Relaxed crystal structures

MgZr4N3 (P63/mmc), no spin, relaxed in r2SCAN:
{"group": "P6_3/mmc", "cell": {"a": 3.259, "c": 26.079}, "sites": [["Mg", "2c", "1/3", "2/3", 0.25], ["Zr", "4e", 0, 0, 0.1492], ["Zr", "4f", "1/3", "2/3", 0.0521], ["N", "2a", 0, 0, 0], ["N", "4f", "1/3", "2/3", 0.6009]]}

Zr2CuAl5 (P4/mmm), relaxed in r2SCAN:
{"group": "P4/mmm", "cell": {"a": 4.066, "c": 8.04}, "sites": [["Zr", "1a", 0, 0, 0], ["Zr", "1b", 0, 0, 0.5], ["Cu", "1c", 0.5, 0.5, 0], ["Al", "1d", 0.5, 0.5, 0.5], ["Al", "4i", 0, 0.5, 0.2393]]}
